Relaxed structures from a DFT study of the aqueous equilibrium [TaO(OH)4(H2O)]⁻ ⇌ [TaO(OH)5]²⁻ + H⁺

They can include metastable forms and fragments. Learned potentials proposed many of the starting structures.

A dissolved species (5 H, 6 O and 1 Ta atoms, charge -2, singlet), relaxed in B3LYP-D4 in a continuum of water:
12
pbc="F F F"
Ta 0.588 -0.119 -0.15
O 2.362 -0.153 -0.536
O 0.577 0.989 1.589
O 0.113 -1.232 -1.791
O -1.57 -0.233 0.05
O 0.28 1.654 -1.124
O 0.683 -1.723 1.103
H 0.482 1.941 1.447
H -0.837 -1.388 -1.886
H -1.9 0.231 0.832
H -0.628 1.983 -1.074
H -0.15 -1.949 1.539

A dissolved species (3 H, 5 O and 1 Ta atoms, charge -2, singlet), relaxed in B3LYP-D4 in a continuum of water:
9
pbc="F F F"
Ta 0.292 -0.304 0.196
O 1.777 1.059 0.573
O -0.582 1.427 -0.575
O 1.187 -1.426 -0.933
O 0.349 -0.982 1.894
O -1.63 -0.943 -0.215
H 1.868 1.77 -0.077
H -1.47 1.259 -0.919
H -1.791 -1.858 0.057

A dissolved species (7 H, 7 O and 1 Ta atoms, charge -2, singlet), relaxed in B3LYP-D4 in a continuum of water:
15
pbc="F F F"
Ta 0.073 -0.062 0.015
O 0.533 -2.071 0.275
O -1.634 -1.17 -0.461
O 2.133 -0.205 0.24
O 0.812 1.87 0.306
O -1.499 1.281 -0.291
O 0.489 -0.008 -1.985
O -0.366 -0.102 2.01
H -0.277 -2.585 0.15
H -2.354 -0.549 -0.642
H 2.375 -1.142 0.249
H 1.758 1.807 0.498
H -1.15 2.177 -0.194
H -0.283 0.008 -2.568
H -0.607 0.751 2.398

A dissolved species (5 H, 6 O and 1 Ta atoms, charge -2, singlet), relaxed in B3LYP-D4 in a continuum of water:
12
pbc="F F F"
Ta 0.212 -0.272 0.291
O 0.642 -1.515 1.544
O 1.363 1.332 0.879
O -1.274 0.537 1.442
O -1.079 -1.557 -0.669
O 1.799 -0.732 -0.902
O -0.486 0.988 -1.296
H 0.924 1.931 1.499
H -1.72 1.3 1.047
H -1.127 -2.427 -0.248
H 1.884 -0.184 -1.695
H -1.139 0.599 -1.892

A dissolved species (5 H, 6 O and 1 Ta atoms, charge -2, singlet), relaxed in B3LYP-D4 in a continuum of water:
12
pbc="F F F"
Ta 0.137 0.009 -0.128
O -0.626 0.261 1.837
O 1.489 -1.317 0.685
O 1.518 1.428 0.383
O -1.141 -1.595 -0.252
O -1.361 1.374 -0.487
O 0.604 -0.04 -1.885
H -1.365 0.874 1.948
H 1.166 -2.226 0.739
H 2.14 1.67 -0.317
H -1.126 -2.056 -1.102
H -1.434 1.617 -1.42

A dissolved species (3 H, 5 O and 1 Ta atoms, charge -2, singlet), relaxed in B3LYP-D4 in a continuum of water:
9
pbc="F F F"
Ta 0.354 0.468 0.062
O -1.213 1.738 -0.328
O 1.315 0.747 -1.467
O 1.387 -1.175 0.748
O 0.979 1.516 1.424
O -1.227 -0.891 -0.009
H -1.907 1.383 -0.902
H 1.294 -1.992 0.238
H -0.982 -1.795 0.233

A dissolved species with 12 outer waters (29 H, 18 O and 1 Ta atoms, charge -2, singlet), relaxed in B3LYP-D4 in a continuum of water:
48
pbc="F F F"
Ta -0.03 -0.165 0.561
O 1.51 0.103 -0.395
O 0.299 1.212 1.968
O -0.881 -1.349 -0.889
O -1.803 -0.646 1.724
O -1.196 1.33 -0.329
O 0.753 -1.727 1.544
H 0.874 1.978 1.734
H -1.836 -1.528 -0.782
H -2.11 0.084 2.286
H -1.597 1.04 -1.161
H 0.179 -2.231 2.152
O -3.116 2.736 0.903
H -3.947 2.268 0.735
H -2.42 2.199 0.428
O 1.539 1.424 -2.776
H 0.782 0.93 -3.161
H 1.636 0.975 -1.899
O 0.312 3.421 -1.183
H -0.301 2.726 -0.825
H 0.811 2.909 -1.857
O 0.466 -3.45 -1.898
H -0.077 -2.702 -1.525
H 0.114 -3.594 -2.788
O 2.804 -1.912 -1.728
H 2.374 -1.136 -1.29
H 2.046 -2.516 -1.896
O -1.936 1.978 3.34
H -1.068 1.751 2.923
H -2.458 2.316 2.58
O -1.376 -2.793 3.188
H -1.803 -3.539 2.742
H -1.65 -1.982 2.66
O 1.909 3.339 1.099
H 1.389 3.449 0.267
H 2.654 2.751 0.84
O 3.743 1.359 0.358
H 2.95 0.84 0.05
H 4.247 1.548 -0.448
O 3.195 -2.81 0.951
H 2.321 -2.444 1.234
H 3.221 -2.581 -0.002
O -0.647 -0.259 -3.397
H -0.405 -0.987 -3.989
H -0.725 -0.677 -2.5
O -3.603 -1.595 0.034
H -3.019 -1.184 0.739
H -4.126 -0.86 -0.32

A dissolved species with 12 outer waters (29 H, 18 O and 1 Ta atoms, charge -2, singlet), relaxed in B3LYP-D4 in a continuum of water:
48
pbc="F F F"
Ta -0.536 -0.389 0.891
O 1.293 -0.489 0.746
O -0.655 0.458 2.749
O -0.87 -1.21 -0.959
O -2.687 -0.218 0.805
O -0.54 1.519 0.13
O -0.796 -2.137 1.81
H -0.369 1.383 2.79
H -1.73 -1.666 -1.051
H -3.103 -0.023 1.662
H -1.412 1.892 -0.074
H -1.686 -2.406 2.075
O -1.321 0.563 -3.028
H -0.558 1.169 -2.931
H -1.148 -0.107 -2.322
O 2.94 1.161 2.081
H 2.365 0.52 1.58
H 3.727 1.271 1.528
O 1.001 -2.334 -2.484
H 0.629 -2.499 -3.363
H 0.258 -1.943 -1.94
O -3.58 -2.179 -0.711
H -3.377 -1.429 -0.076
H -4.144 -1.783 -1.392
O -3.169 0.292 3.718
H -3.47 1.19 3.917
H -2.218 0.396 3.443
O 2.609 -0.202 -1.622
H 2.2 -0.285 -0.722
H 2.177 -0.932 -2.114
O 2.806 -2.624 1.347
H 3.722 -2.317 1.274
H 2.252 -1.822 1.143
O 2.166 -4.272 -0.829
H 2.416 -3.712 -0.059
H 1.749 -3.643 -1.458
O -3.348 1.513 -1.192
H -3.178 0.867 -0.457
H -2.708 1.254 -1.888
O 1.089 3.205 1.576
H 0.45 2.65 1.064
H 1.792 2.562 1.825
O 2.214 4.196 -0.814
H 1.85 3.473 -1.373
H 1.874 3.961 0.079
O 0.975 2.004 -2.077
H 1.619 1.257 -2.036
H 0.428 1.864 -1.259

A dissolved species with 12 outer waters (29 H, 18 O and 1 Ta atoms, charge -2, singlet), relaxed in B3LYP-D4 in a continuum of water:
48
pbc="F F F"
Ta 0.343 0.134 0.445
O 2.084 0.605 0.538
O -0.379 1.088 2.137
O 0.585 -0.896 -1.31
O -1.783 -0.36 0.031
O -0.146 1.871 -0.579
O 0.415 -1.49 1.562
H -0.425 2.06 2.06
H -0.16 -1.455 -1.589
H -2.312 -0.474 0.833
H -1.05 1.91 -0.948
H -0.381 -1.926 1.943
O 0.788 0.432 4.498
H 0.372 0.687 3.633
H 0.425 1.062 5.137
O 4.539 1.05 -0.487
H 4.543 0.519 -1.31
H 3.639 0.891 -0.098
O -3.082 -3.935 0.606
H -2.734 -3.459 -0.191
H -4.043 -3.821 0.565
O -1.971 -2.477 -1.432
H -1.974 -1.631 -0.866
H -2.557 -2.292 -2.181
O -2.666 0.048 3.073
H -1.819 0.487 2.78
H -2.759 0.266 4.012
O -2.865 1.479 -1.503
H -3.489 1.995 -0.972
H -2.557 0.738 -0.897
O 4.267 -0.557 -2.809
H 4.835 -0.619 -3.591
H 3.397 -0.184 -3.126
O -0.203 3.879 1.232
H -1.057 4.326 1.138
H -0.173 3.227 0.481
O 1.595 2.918 -2.306
H 1.112 3.558 -2.848
H 0.923 2.574 -1.65
O -1.862 -2.6 2.73
H -2.366 -3.024 1.998
H -2.263 -1.711 2.866
O 1.809 0.366 -3.387
H 1.773 1.311 -3.109
H 1.326 -0.109 -2.662
O 2.838 -2.522 -1.322
H 2.019 -1.974 -1.276
H 3.45 -1.968 -1.848

A dissolved species with 12 outer waters (29 H, 18 O and 1 Ta atoms, charge -2, singlet), relaxed in B3LYP-D4 in a continuum of water:
48
pbc="F F F"
Ta 0.045 0.374 0.483
O 1.768 0.777 -0.021
O 0.021 1.393 2.239
O -0.377 -0.628 -1.252
O -1.927 -0.215 1.057
O -0.818 2.041 -0.33
O 0.676 -1.305 1.426
H 0.792 1.964 2.39
H -1.253 -1.052 -1.307
H -2.059 -0.411 1.996
H -1.295 2.006 -1.183
H 0.124 -1.706 2.127
O -2.058 2.125 -2.924
H -1.216 1.728 -3.264
H -2.033 3.051 -3.206
O -0.922 -2.652 3.411
H -1.418 -3.025 2.648
H -1.319 -1.785 3.634
O 1.164 -2.586 -2.332
H 0.645 -2.928 -3.074
H 0.622 -1.836 -1.969
O 2.195 2.377 -2.156
H 2.109 1.762 -1.379
H 1.757 3.187 -1.828
O -1.394 0.038 4.116
H -0.86 0.602 3.497
H -2.194 0.549 4.305
O -2.879 -1.976 -0.571
H -2.621 -1.271 0.113
H -3.808 -1.815 -0.791
O 3.889 -0.856 -0.106
H 4.61 -0.321 -0.466
H 3.109 -0.236 -0.074
O -1.807 -3.957 1.069
H -2.285 -3.336 0.474
H -0.888 -3.964 0.712
O 0.723 4.193 -0.483
H 0.178 4.993 -0.51
H 0.082 3.424 -0.405
O 0.28 0.83 -3.491
H 0.058 0.242 -2.727
H 0.975 1.425 -3.122
O 0.861 -3.733 0.213
H 0.887 -2.838 0.643
H 0.962 -3.518 -0.74
O 2.54 3.044 1.378
H 2.398 2.183 0.919
H 1.962 3.642 0.861

A dissolved species with 12 outer waters (29 H, 18 O and 1 Ta atoms, charge -2, singlet), relaxed in B3LYP-D4 in a continuum of water:
48
pbc="F F F"
Ta -0.596 -0.226 0.174
O 1.177 -0.644 0.137
O -0.661 0.615 2.054
O -0.884 -0.906 -1.71
O -2.747 0.218 0.052
O -0.379 1.697 -0.502
O -1.195 -1.922 1.076
H -0.492 1.564 2.113
H -1.784 -0.846 -2.082
H -3.259 -0.16 0.787
H -1.204 2.217 -0.585
H -2.116 -1.942 1.401
O 3.82 1.589 -1.518
H 2.949 1.82 -1.922
H 3.619 1.515 -0.555
O -3.036 2.785 -0.42
H -3.049 1.8 -0.214
H -3.448 2.863 -1.293
O 3.088 -1.129 -1.667
H 2.379 -1.018 -0.971
H 3.499 -0.236 -1.703
O -1.771 -0.629 4.143
H -1.225 -1.444 4.124
H -1.359 -0.085 3.414
O -3.714 -1.356 2.35
H -3.126 -1.122 3.113
H -4.394 -1.946 2.707
O -3.7 -0.464 -2.301
H -3.444 -0.215 -1.36
H -4.175 -1.304 -2.219
O 1.303 2.028 -2.639
H 1.225 1.153 -3.083
H 0.682 1.949 -1.871
O -0.053 -2.778 3.379
H -0.316 -3.702 3.5
H -0.412 -2.524 2.487
O 2.985 1.182 1.119
H 2.35 0.48 0.829
H 2.422 1.988 1.172
O 1.194 3.32 0.97
H 1.536 4.007 0.378
H 0.604 2.757 0.398
O 4.898 -3.023 -0.874
H 4.253 -2.335 -1.174
H 5.341 -3.313 -1.685
O 1.062 -0.623 -3.565
H 1.844 -0.894 -3.035
H 0.308 -0.761 -2.932

A dissolved species with 12 outer waters (29 H, 18 O and 1 Ta atoms, charge -2, singlet), relaxed in B3LYP-D4 in a continuum of water:
48
pbc="F F F"
Ta -0.307 -0.035 -0.818
O 1.518 -0.013 -1.039
O -0.444 1.218 0.803
O -0.647 -1.357 -2.319
O -2.495 -0.115 -0.716
O -0.589 1.552 -2.008
O -0.324 -1.505 0.567
H -0.203 2.154 0.631
H -1.536 -1.73 -2.402
H -2.811 0.242 0.129
H -1.503 1.805 -2.227
H -1.124 -1.74 1.079
O 1.277 -2.395 -3.967
H 2.085 -2.013 -3.561
H 0.549 -2.044 -3.397
O 2.045 3.405 2.887
H 1.855 2.429 2.894
H 1.594 3.755 3.67
O -2.705 -2.187 1.964
H -3.16 -2.429 1.118
H -2.713 -2.984 2.514
O -2.596 0.641 2.386
H -2.634 -0.335 2.34
H -1.79 0.884 1.865
O 2.588 2.469 -1.209
H 3.451 2.425 -0.769
H 2.228 1.543 -1.155
O 1.729 -3.018 1.347
H 1.557 -3.266 2.267
H 0.931 -2.481 1.07
O 3.18 -0.646 1.044
H 2.825 -1.542 1.239
H 2.634 -0.369 0.266
O 1.428 0.768 2.715
H 0.705 0.876 2.042
H 2.129 0.284 2.218
O -3.612 -2.485 -0.591
H -4.557 -2.383 -0.772
H -3.213 -1.565 -0.719
O 0.741 3.784 0.429
H 1.175 3.756 1.312
H 1.409 3.38 -0.174
O 3.389 -1.094 -2.608
H 2.715 -0.678 -2.001
H 3.906 -1.68 -2.036
O -3.494 1.57 -2.498
H -3.989 2.241 -2.005
H -3.198 0.906 -1.806
